Relaxed structures from a DFT study of these cases:
- an O vacancy with added 2 H near the interface of amorphous Al2O3 on amorphous InGaZnO4
- an O vacancy near the interface of amorphous Al2O3 on amorphous InGaZnO4

They can include metastable forms and reference structures, such as a clean host or a free molecule. Learned potentials proposed many of the starting structures, and made any amorphous part.

A periodic cell (Al52Ga20H2In20O157Zn20), relaxed in r2SCAN:
271
Lattice="11 0 0 0 11 0 0 0 25.6374" pbc="T T T"
O 7.577 9.467 0.226
O 0.287 9.908 0.246
Ga 8.304 3.751 0.314
In 2.577 3.943 0.49
Zn 6.955 0.24 0.69
Zn 3.559 0.536 0.692
O 5.712 7.177 0.665
In 9.417 9.083 1.05
Ga 5.697 5.291 1.073
O 8.969 5.33 1.096
In 3.584 7.505 1.083
O 1.397 7.711 1.138
O 5.852 3.221 1.176
In 10.951 6.138 1.169
O 3.843 5.377 1.317
O 3.088 2.202 1.645
O 9.095 2.664 1.605
Zn -0.001 2.891 1.64
O 3.35 9.807 1.602
O 0.414 0.968 1.74
Zn 1.473 9.636 1.845
O 0.932 4.475 2.182
O 5.828 0.284 2.357
O 8.795 10.604 2.448
O 9.649 7.542 2.537
Ga 5.804 2.117 2.579
O 6.397 5.55 2.862
Zn 8.448 5.818 2.954
Ga 10.368 0.301 3.081
O 4.294 7.695 3.092
Ga 2.844 2.027 3.441
Zn 8.862 2.886 3.503
O 0.403 9.731 3.496
In 4.27 9.877 3.499
O 1.06 6.722 3.717
O 7.172 2.097 3.818
O 4.598 2.684 3.893
Zn 4.986 4.695 3.963
Ga 1.34 4.879 3.973
Ga 10.739 7.983 3.972
In 7.374 10.924 4.116
O 2.907 0.364 4.164
O 9.367 4.558 4.254
Zn 2.882 7.12 4.293
In 6.033 7.321 4.282
O 1.629 3.012 4.356
O 10.11 1.473 4.474
O 6.03 9.385 4.459
O 3.207 5.186 4.563
O 7.929 6.896 4.988
Zn 1.599 10.194 5.041
O 2.956 8.84 5.136
Ga 5.715 2.436 5.508
O 6.175 4.245 5.523
O 8.767 10.068 5.456
Zn 0.129 2.961 5.652
O 10.652 8.135 5.772
O 6.579 0.897 5.925
O 0.855 4.918 5.906
In 8.288 4.996 5.957
O 5.036 6.838 6.104
In 2.798 4.065 6.389
In 9.765 0.556 6.462
O 4.151 2.357 6.599
In 8.659 8.246 6.574
Zn 0.285 6.547 6.739
O 0.81 10.761 6.725
In 3.878 8.305 6.948
O 9.728 2.642 7.012
Zn 2.755 0.95 7.089
O 1.504 2.527 7.161
Zn 5.649 5.403 7.335
O 4.131 10.414 7.293
O 9.398 6.319 7.38
O 1.734 7.701 7.614
In 6.355 10.83 7.649
O 7.43 4.443 7.782
O 7.036 8.816 7.778
Ga 0.804 9.315 7.897
O 3.997 4.541 8.035
O 8.436 0.428 8.116
In 8.092 2.572 8.494
O 6.079 1.911 8.637
Ga 4.412 2.742 8.578
O 10.108 9.069 8.629
In 0.26 3.065 8.773
Zn 8.511 5.549 9.011
O 3.327 1.188 9.118
O 4.188 8.359 9.062
O 5.923 6.155 9.197
Ga 3.878 10.255 9.204
O 1.946 9.79 9.344
O 10.944 1.159 9.577
O 9.457 3.852 9.61
Zn 2.224 7.627 9.577
In 6.315 8.174 9.657
O 5.721 10.407 9.752
O 1.675 3.94 9.993
In 9.362 10.928 9.958
Zn 1.65 0.536 10.13
Ga 9.967 7.92 10.142
O 8.305 7.077 10.235
Ga 4.666 5.346 10.261
O 4.501 3.482 10.383
O 0.466 6.942 10.38
Zn 6.163 1.256 10.526
O 8.104 1.535 10.547
O 3.188 6.457 10.752
Ga 2.846 3.047 11.193
O 9.758 9.393 11.3
In 9.273 2.89 11.622
In 1.164 5.359 11.612
O 2.152 1.433 11.713
O 5.458 6.028 11.91
Ga 4.23 7.612 11.916
O 3.368 9.415 11.865
Zn 7.527 6.247 11.99
O 5.883 8.606 11.961
O 5.247 1.294 12.152
O 0.023 3.653 12.264
O 8.138 4.474 12.38
O 2.787 4.277 12.536
Zn 4.989 10.428 12.455
O 10.045 1.149 12.799
Ga 0.899 1.279 13.05
Ga 9.77 8.944 13.099
O 8.268 7.763 13.183
Zn 4.224 5.156 13.34
Ga 2.25 9.11 13.325
O 0.523 8.264 13.42
O 3.313 7.303 13.473
Ga 5.637 2.293 13.655
O 0.474 5.624 13.654
Ga 6.665 8.466 13.764
O 1.487 10.749 13.903
O 7.465 2.202 14.009
O 5.856 4.185 13.994
Al 0.083 3.965 14.074
Al 7.782 4.028 14.052
O 6.218 10.224 14.141
O 1.037 2.503 14.36
H 4.351 2.053 14.513
O 9.451 9.969 14.56
Al 0.58 6.985 14.681
In 9.225 1.144 14.789
O 9.449 3.619 14.809
O 7.6 5.547 15.035
O 3.067 9.2 15.087
O 5.727 7.52 15.152
Al 3.643 7.478 15.32
O 4.074 5.672 15.37
Al 5.836 5.452 15.519
Al 1.914 10.434 15.644
O 1.948 6.772 15.722
O 10.166 7.285 15.665
Al 6.32 10.852 15.784
O 3.031 3.4 15.939
H 5.605 1.294 16.054
Al 1.4 2.494 16.119
O 0.634 4.258 16.075
Al 2.424 5.053 16.105
Al 8.614 6.511 16.141
Al 9.754 9.037 16.056
O 7.963 0.221 16.316
O 2.29 0.98 16.32
O 8.114 8.271 16.351
O 0.425 9.693 16.38
O 10.563 1.847 16.521
Al 4.54 2.73 16.477
Al 9.838 3.543 16.683
O 5.77 4.004 16.682
O 5.529 9.666 16.795
Al 6.432 8.083 16.913
O 8.981 5.112 17.203
O 8.086 2.797 17.255
O 6.725 6.288 17.326
O 3.965 7.638 17.295
Al 7.277 4.344 17.578
O 2.72 10.132 17.713
Al 7.911 1.154 17.828
O 2.49 5.211 17.874
Al 4.186 9.284 17.861
O 4.26 1.934 17.999
O 1.541 2.558 18.091
Al 0.963 9.566 18.083
Al 2.617 1.019 18.186
Al 2.731 6.866 18.349
O 10.333 3.496 18.526
O 6.476 0.493 18.649
O 1.362 7.931 18.564
O 10.18 9.086 18.589
Al 10.886 1.773 18.657
Al 1.154 4.284 18.677
O 6.685 8.414 18.709
O 0.869 0.187 18.848
O 9.319 0.825 18.828
O 0.126 5.727 18.95
Al 7.198 6.728 19.142
Al 9.458 5.017 19.215
O 7.459 4.704 19.319
O 8.936 6.807 19.318
Al 10.685 7.423 19.289
Al 5.112 1.469 19.507
O 4.543 9.318 19.646
Al 9.48 10.291 19.683
Al 6.377 9.913 19.784
O 3.326 0.842 19.931
O 3.461 6.721 19.957
O 1.897 4.214 20.364
O 5.946 6.343 20.355
O 0.455 1.899 20.47
O 5.993 2.762 20.474
O 7.985 10.113 20.506
Al 0.976 0.184 20.739
Al 4.853 7.729 20.744
Al 6.16 4.585 20.787
O 5.576 0.309 20.895
O 2.048 9.727 20.868
O 9.753 4.691 20.956
O 0.085 7.471 21.023
Al 3.748 10.416 20.977
Al 2.956 5.454 21.071
O 10.435 10.373 21.115
Al 1.309 2.978 21.496
O 6.202 8.732 21.473
O 4.383 4.548 21.646
Al 6.604 1.621 21.833
Al 0.048 5.766 21.81
Al 1.65 8.153 21.783
O 3.62 8.239 22.01
Al 7.588 9.582 22.144
O 1.823 6.269 22.154
O 8.268 2.314 22.265
O 7.186 4.828 22.309
Al 8.867 4.166 22.399
O 2.7 2.437 22.522
O 1.007 0.451 22.559
O 0.443 3.966 22.642
O 3.87 10.906 22.782
Al 4.153 3.347 22.925
Al 10.608 10.228 22.893
O 6.993 0.073 23.018
O 9.06 9.062 23.008
O 5.614 2.366 23.14
O 9.795 5.919 23.109
Al 2.478 0.837 23.325
O 0.765 8.841 23.29
O 5.026 6.425 23.612
Al 4.152 7.899 23.637
Al 6.581 5.745 23.708
Al 9.286 7.445 23.772
Al 5.356 10.814 23.758
Al 8.711 1.708 23.888
O 10.004 0.52 24.209
O 9.317 3.527 24.213
O 7.584 7.148 24.197
Al 0.101 3.939 24.334
O 5.367 9.108 24.26
O 4.072 3.468 24.692
O 2.837 8.038 24.773
O 2.157 0.529 24.987
Al 5.721 2.629 25.03
Al 1.053 8.385 25.022
O 6.702 4.596 25.099
O 5.205 0.796 25.246
O 7.507 1.939 25.193
O 1 5.152 25.217
O 10.271 7.655 25.24
Al 6.566 8.207 25.206
O 0.596 2.579 25.346
Al 0.45 0.743 25.511

A periodic cell (Al52Ga20H2In20O157Zn20, charge +2), relaxed in r2SCAN:
271
Lattice="11 0 0 0 11 0 0 0 25.6374" pbc="T T T"
O 7.568 9.492 0.224
O 0.277 9.915 0.23
Ga 8.303 3.753 0.308
In 2.577 3.958 0.502
Zn 6.943 0.267 0.675
Zn 3.543 0.547 0.674
O 5.7 7.196 0.665
Ga 5.693 5.309 1.079
O 8.97 5.329 1.093
In 3.577 7.521 1.083
O 1.391 7.719 1.142
In 9.404 9.092 1.054
O 5.83 3.235 1.167
In 10.947 6.143 1.167
O 3.84 5.392 1.339
O 9.084 2.664 1.611
Zn 10.991 2.9 1.63
O 3.327 9.833 1.617
O 0.408 0.971 1.736
O 3.087 2.203 1.654
Zn 1.448 9.645 1.838
O 0.928 4.482 2.191
O 5.821 0.292 2.361
O 9.63 7.55 2.548
O 8.781 10.608 2.468
Ga 5.768 2.127 2.562
O 6.393 5.573 2.872
Zn 8.442 5.819 2.94
Ga 10.355 0.32 3.074
O 4.287 7.718 3.104
Ga 2.839 2.033 3.448
Zn 8.835 2.897 3.501
O 0.382 9.74 3.502
In 4.254 9.9 3.505
O 1.024 6.723 3.746
O 7.133 2.118 3.822
O 4.588 2.708 3.897
Zn 4.97 4.716 3.956
Ga 1.33 4.882 3.985
Ga 10.709 7.997 3.989
In 7.357 10.93 4.115
O 2.915 0.394 4.24
O 9.343 4.564 4.268
Zn 2.846 7.142 4.259
In 6.02 7.342 4.299
O 1.631 3.023 4.367
O 10.086 1.476 4.487
O 5.995 9.415 4.511
O 3.2 5.214 4.591
O 7.914 6.924 5.019
Zn 1.567 10.203 5.036
O 2.927 8.848 5.143
Ga 5.764 2.454 5.471
O 6.165 4.275 5.536
O 8.721 10.053 5.487
Zn 0.127 2.947 5.646
O 10.644 8.152 5.802
O 0.851 4.902 5.936
O 6.676 0.957 5.971
In 8.254 5.015 5.956
O 5.084 6.848 6.165
In 2.813 4.065 6.394
In 9.735 0.541 6.458
O 4.196 2.355 6.591
In 8.637 8.243 6.594
Zn 0.281 6.542 6.729
O 0.786 10.759 6.735
In 3.856 8.298 6.923
Zn 2.788 0.943 7.006
O 1.536 2.503 7.149
O 9.763 2.608 7.059
O 4.192 10.427 7.288
Zn 5.644 5.381 7.371
O 9.384 6.327 7.397
O 1.729 7.688 7.638
In 6.38 10.847 7.659
O 7.432 4.415 7.803
O 7.053 8.857 7.869
Ga 0.784 9.291 7.874
O 4.009 4.5 8.09
O 8.46 0.417 8.177
In 8.1 2.549 8.518
Ga 4.432 2.69 8.539
O 6.089 1.837 8.686
In 0.26 3.01 8.736
O 10.12 9.081 8.699
Zn 8.533 5.53 9.011
O 4.186 8.349 9.029
O 3.313 1.193 9.124
Ga 3.857 10.264 9.158
O 5.958 6.091 9.306
O 1.953 9.809 9.307
O 9.48 3.837 9.631
Zn 2.288 7.704 9.617
In 6.269 8.129 9.657
O 10.918 1.207 9.75
O 1.681 3.81 10.026
O 5.606 10.391 9.957
In 9.357 10.917 10.028
Zn 1.635 0.526 10.127
Ga 9.995 7.905 10.17
Ga 4.722 5.232 10.341
O 8.337 7.042 10.271
O 4.596 3.358 10.409
O 0.548 7.01 10.454
Zn 6.139 1.373 10.627
O 8.094 1.543 10.622
O 3.223 6.374 10.734
Ga 2.919 2.943 11.162
O 9.766 9.353 11.388
In 1.353 5.358 11.483
In 9.306 2.945 11.633
O 2.224 1.359 11.754
O 3.283 9.222 11.789
Zn 7.55 6.147 11.94
Ga 4.185 7.401 12.047
O 5.824 8.443 12.029
Zn 4.935 10.261 11.981
O 5.416 5.856 12.069
O 5.276 1.093 12.324
O 10.814 4.222 12.315
O 7.996 4.379 12.422
O 2.838 4.194 12.496
O 10.168 1.274 12.803
Ga 1.003 1.258 13.104
Ga 9.803 8.737 13.128
O 8.32 7.588 13.236
Ga 2.261 9.055 13.331
Zn 4.356 4.73 13.477
O 0.512 8.117 13.536
O 3.171 7.309 13.562
Ga 6.685 8.305 13.734
Ga 5.925 1.879 13.82
O 1.449 10.681 13.918
O 7.75 2.111 13.961
Al 0.03 4.056 14.034
O 5.822 3.679 14.138
Al 7.704 3.97 14.118
O 6.841 10.058 14.164
O 1.078 5.429 14.332
O 0.931 2.58 14.369
H 8.433 9.915 14.552
O 9.44 9.873 14.63
In 9.403 1.215 14.833
O 9.469 3.822 14.881
Al 0.671 7.023 14.936
O 7.423 5.505 15.084
O 3.167 9.253 15.068
H 5.395 1.083 15.197
O 5.706 7.577 15.205
O 4.077 5.683 15.309
Al 3.692 7.527 15.35
Al 1.989 10.429 15.652
Al 6.423 10.796 15.673
O 2.942 3.451 15.82
Al 2.22 5.093 15.827
Al 5.787 5.72 15.835
O 10.174 7.217 15.809
Al 1.359 2.505 16.143
O 2.024 6.926 16.079
Al 8.537 6.492 16.165
O 7.965 0.307 16.303
O 2.245 1 16.296
O 8.133 8.31 16.325
O 0.505 9.642 16.339
Al 9.829 8.951 16.378
O 10.53 1.873 16.502
O 0.62 4.235 16.532
Al 9.81 3.583 16.749
O 5.548 9.767 16.761
O 5.613 4.315 17.004
Al 6.485 8.222 16.964
O 7.995 2.82 17.228
Al 3.994 3.665 17.198
O 8.915 5.117 17.247
O 6.782 6.446 17.337
O 4.106 7.671 17.295
Al 7.254 4.339 17.681
O 2.763 10.159 17.656
Al 7.876 1.184 17.838
O 2.774 5.045 17.773
Al 4.234 9.328 17.868
O 4.213 2.169 18.046
O 1.527 2.506 18.114
Al 1.043 9.582 18.059
Al 2.64 1.046 18.155
Al 2.745 6.839 18.177
O 10.127 9.087 18.381
Al 1.108 4.271 18.481
O 1.392 7.949 18.546
O 6.417 0.552 18.619
O 10.251 3.456 18.587
Al 10.873 1.768 18.746
O 6.751 8.524 18.724
O 0.854 0.159 18.843
O 9.304 0.812 18.798
O 0.155 5.738 18.807
Al 9.469 5.04 19.228
Al 7.237 6.815 19.183
Al 10.737 7.406 19.241
O 8.982 6.852 19.307
O 7.48 4.776 19.371
Al 5.102 1.547 19.502
O 4.554 9.348 19.635
Al 9.471 10.266 19.634
O 3.444 6.725 19.843
Al 6.368 9.979 19.826
O 3.359 0.834 19.856
O 1.863 4.23 20.247
O 5.944 6.402 20.335
O 0.452 1.867 20.495
O 6.005 2.82 20.458
O 7.993 10.174 20.509
Al 0.974 0.149 20.742
Al 4.821 7.753 20.714
Al 6.15 4.641 20.811
O 2.083 9.732 20.842
O 5.574 0.372 20.887
O 9.782 4.737 20.951
Al 2.93 5.468 20.971
O 0.115 7.469 20.964
Al 3.764 10.455 20.964
O 10.456 10.285 21.051
Al 1.309 3.025 21.438
O 6.189 8.789 21.444
O 4.357 4.578 21.596
Al 6.601 1.673 21.838
Al 0.063 5.788 21.823
Al 1.668 8.151 21.762
O 3.615 8.208 21.993
O 1.836 6.266 22.108
Al 7.579 9.617 22.147
O 8.268 2.351 22.252
O 7.192 4.874 22.308
Al 8.874 4.207 22.397
O 0.999 0.403 22.545
O 2.69 2.445 22.464
O 0.463 3.99 22.625
O 3.865 10.925 22.76
Al 4.124 3.39 22.907
Al 10.599 10.205 22.872
O 6.977 0.107 23.011
O 9.05 9.072 22.993
O 5.602 2.428 23.123
O 9.798 5.948 23.1
Al 2.462 0.853 23.301
O 0.75 8.807 23.266
O 5.02 6.416 23.613
Al 4.145 7.889 23.631
Al 6.582 5.762 23.725
Al 9.278 7.462 23.78
Al 5.343 10.823 23.753
Al 8.715 1.732 23.873
O 9.997 0.527 24.179
O 9.325 3.551 24.199
O 7.578 7.17 24.205
O 5.359 9.113 24.241
Al 0.114 3.944 24.322
O 4.041 3.485 24.677
O 2.831 8.05 24.767
O 2.149 0.546 24.965
Al 5.706 2.66 25.014
Al 1.045 8.387 25.015
O 6.698 4.61 25.105
O 5.195 0.818 25.231
O 7.504 1.966 25.177
O 1.001 5.158 25.216
O 10.261 7.666 25.247
Al 6.556 8.229 25.21
O 0.583 2.582 25.34
Al 0.44 0.748 25.494

A periodic cell (Al52Ga20H2In20O157Zn20, charge +2), relaxed in r2SCAN:
271
Lattice="11 0 0 0 11 0 0 0 25.6374" pbc="T T T"
O 7.558 9.47 0.219
O 0.275 9.899 0.226
Ga 8.319 3.724 0.296
In 2.579 3.936 0.502
Zn 6.96 0.246 0.712
Zn 3.556 0.53 0.681
O 5.698 7.186 0.682
In 9.395 9.078 1.032
Ga 5.698 5.291 1.066
O 8.969 5.311 1.069
In 10.941 6.126 1.138
In 3.576 7.492 1.1
O 5.825 3.22 1.169
O 1.395 7.704 1.151
O 3.845 5.363 1.36
O 9.101 2.656 1.621
Zn 0.009 2.897 1.644
O 0.402 0.958 1.734
O 3.103 2.173 1.691
O 3.285 9.879 1.708
Zn 1.414 9.625 1.841
O 0.932 4.501 2.176
O 5.794 0.287 2.399
O 8.725 10.614 2.429
O 9.603 7.534 2.528
Ga 5.72 2.126 2.566
O 6.384 5.575 2.864
Zn 8.42 5.804 2.901
Ga 10.299 0.326 3.038
O 4.259 7.713 3.124
Ga 2.821 2.039 3.479
Zn 8.821 2.911 3.5
O 0.32 9.733 3.483
In 4.19 9.905 3.58
O 7.102 2.148 3.82
O 1.001 6.719 3.783
O 4.568 2.718 3.922
Zn 4.94 4.732 3.931
Ga 1.299 4.878 3.992
Ga 10.657 7.975 3.979
In 7.308 10.934 4.108
O 9.341 4.589 4.245
O 1.533 3.013 4.282
Zn 2.828 7.125 4.284
In 6.002 7.351 4.3
O 2.885 0.471 4.473
O 10.028 1.466 4.46
O 3.174 5.189 4.61
O 5.936 9.431 4.563
O 7.882 6.95 5.035
O 2.873 8.867 5.133
Zn 1.433 10.14 5.055
Ga 5.831 2.516 5.458
O 6.178 4.345 5.512
O 8.66 10.034 5.457
Zn 0.153 2.894 5.635
O 10.605 8.154 5.786
In 8.273 5.041 5.946
O 6.717 1.005 5.992
O 0.858 4.894 5.98
O 5.01 6.865 6.146
In 9.651 0.543 6.418
In 2.825 4.13 6.472
Zn 2.939 0.978 6.569
O 4.28 2.454 6.609
In 8.604 8.255 6.607
Zn 0.276 6.562 6.726
O 0.638 10.742 6.705
In 3.824 8.343 6.921
O 9.784 2.607 7.035
O 1.615 2.445 7.065
O 4.188 10.504 7.234
Zn 5.666 5.419 7.34
O 9.376 6.346 7.383
O 1.696 7.737 7.627
In 6.388 10.89 7.679
O 7.439 4.417 7.789
O 7.033 8.896 7.894
Ga 0.722 9.326 7.88
O 8.466 0.436 8.183
O 4.05 4.529 8.167
In 8.108 2.562 8.534
Ga 4.455 2.673 8.566
In 0.282 2.96 8.646
O 6.111 1.839 8.74
O 10.087 9.098 8.757
Zn 8.551 5.54 8.995
O 4.148 8.44 9.003
Ga 3.816 10.378 9.089
O 3.329 1.266 9.238
O 5.954 6.165 9.242
O 1.923 9.876 9.259
O 9.517 3.848 9.585
Zn 2.263 7.802 9.624
In 6.217 8.189 9.679
O 10.894 1.26 9.81
O 1.676 3.807 9.921
O 5.54 10.446 9.966
In 9.362 10.911 10.04
Zn 1.605 0.54 10.145
Ga 4.689 5.248 10.197
Ga 9.968 7.93 10.247
O 8.342 7.02 10.279
O 4.618 3.372 10.443
O 0.547 7.06 10.443
O 8.119 1.547 10.623
O 3.204 6.38 10.644
Zn 6.176 1.365 10.725
Ga 2.891 2.912 11.06
In 1.326 5.364 11.375
O 9.724 9.373 11.451
In 9.391 2.932 11.571
O 3.143 9.2 11.749
O 2.253 1.339 11.769
Zn 7.596 6.079 11.903
Zn 4.66 10.354 11.905
O 5.398 5.883 11.984
Ga 4.129 7.413 11.967
O 5.728 8.501 11.971
O 10.83 4.253 12.283
O 2.734 4.158 12.41
O 8.015 4.307 12.398
O 5.548 0.926 12.517
O 10.182 1.3 12.807
Ga 1.024 1.249 13.128
O 8.271 7.577 13.197
Ga 9.723 8.826 13.243
Zn 4.264 4.76 13.256
Ga 2.165 8.987 13.337
O 3.126 7.259 13.478
H 6.437 10.682 13.5
O 0.445 8.09 13.598
Ga 6.595 8.163 13.625
O 1.481 10.67 13.92
Al 0.071 4.052 13.998
Ga 5.816 1.93 14.133
O 7.668 2.119 14.148
O 5.796 3.858 14.149
Al 7.835 3.935 14.113
O 6.71 9.983 14.139
O 0.994 2.599 14.353
O 1.031 5.454 14.389
O 9.494 9.915 14.696
In 9.393 1.098 14.825
O 9.53 3.813 14.853
Al 0.599 7.033 15.04
O 3.151 9.168 15.039
O 7.479 5.454 15.09
O 5.649 7.416 15.087
O 3.967 5.602 15.181
H 5.073 1.225 15.278
Al 3.686 7.445 15.258
Al 5.706 5.258 15.395
Al 2.03 10.395 15.651
Al 2.211 5.054 15.816
O 2.949 3.412 15.856
O 10.059 7.291 15.882
Al 7.061 10.051 15.876
Al 1.363 2.474 16.145
O 2.037 6.908 16.12
Al 8.465 6.492 16.238
O 7.894 8.454 16.243
O 2.248 0.968 16.308
Al 9.811 9.07 16.319
O 0.56 9.595 16.343
O 8.149 0.227 16.44
O 10.542 1.858 16.469
O 0.647 4.211 16.561
Al 9.831 3.554 16.737
O 5.599 9.657 16.732
O 5.599 4.319 16.939
Al 6.194 7.931 17.021
O 7.971 2.834 17.231
Al 3.989 3.65 17.233
O 8.985 5.091 17.244
O 4.223 7.635 17.302
O 6.958 6.373 17.412
Al 7.257 4.406 17.646
O 2.791 10.133 17.65
O 2.804 5.029 17.784
Al 7.873 1.211 17.88
Al 4.28 9.351 17.857
O 4.229 2.165 18.084
O 1.54 2.475 18.13
Al 1.058 9.561 18.054
Al 2.657 1.028 18.159
Al 2.776 6.823 18.155
O 10.123 9.093 18.364
Al 1.126 4.248 18.477
O 6.425 0.51 18.638
O 10.276 3.431 18.59
O 1.424 7.938 18.56
O 6.686 8.435 18.743
Al 10.891 1.754 18.774
O 0.189 5.72 18.822
O 0.864 0.129 18.856
O 9.306 0.846 18.86
Al 9.496 5.009 19.215
Al 7.288 6.789 19.239
Al 10.764 7.39 19.239
O 9.025 6.832 19.337
O 7.502 4.74 19.378
Al 5.117 1.516 19.518
O 4.555 9.339 19.639
Al 9.49 10.268 19.629
O 3.48 6.703 19.828
Al 6.377 9.938 19.819
O 3.371 0.807 19.866
O 1.894 4.204 20.248
O 5.975 6.366 20.373
O 0.479 1.842 20.515
O 6.021 2.788 20.475
O 8.008 10.11 20.491
Al 4.845 7.729 20.703
Al 0.992 0.124 20.753
Al 6.181 4.605 20.812
O 5.59 0.342 20.907
O 9.802 4.711 20.948
O 2.101 9.711 20.863
Al 2.958 5.448 20.961
O 0.135 7.457 20.967
Al 3.782 10.433 20.974
O 10.465 10.271 21.059
Al 1.339 3.008 21.441
O 6.195 8.766 21.46
O 4.377 4.555 21.609
Al 6.613 1.647 21.844
Al 0.081 5.768 21.811
Al 1.687 8.125 21.76
O 3.633 8.169 21.994
O 1.855 6.24 22.098
Al 7.595 9.593 22.141
O 8.281 2.324 22.256
O 7.213 4.839 22.319
Al 8.897 4.175 22.391
O 2.707 2.416 22.475
O 1.011 0.372 22.564
O 0.482 3.966 22.623
O 3.88 10.899 22.776
Al 4.138 3.365 22.913
Al 10.613 10.178 22.874
O 7.007 0.085 23.022
O 9.063 9.049 22.998
O 5.614 2.395 23.139
O 9.819 5.923 23.1
Al 2.477 0.826 23.311
O 0.766 8.779 23.272
Al 4.156 7.868 23.635
Al 6.596 5.735 23.724
O 5.033 6.395 23.655
Al 9.29 7.435 23.773
Al 5.366 10.803 23.76
Al 8.717 1.699 23.874
O 10.008 0.509 24.191
O 9.343 3.521 24.201
O 7.592 7.141 24.212
O 5.367 9.093 24.244
Al 0.13 3.928 24.317
O 4.048 3.456 24.688
O 2.85 8.046 24.79
O 2.161 0.527 24.979
Al 5.716 2.635 25.021
Al 1.057 8.37 25.015
O 6.705 4.585 25.108
O 7.516 1.948 25.191
O 1.018 5.149 25.202
O 10.271 7.647 25.245
Al 6.556 8.199 25.205
O 5.214 0.789 25.251
O 0.611 2.577 25.352
Al 0.447 0.737 25.491
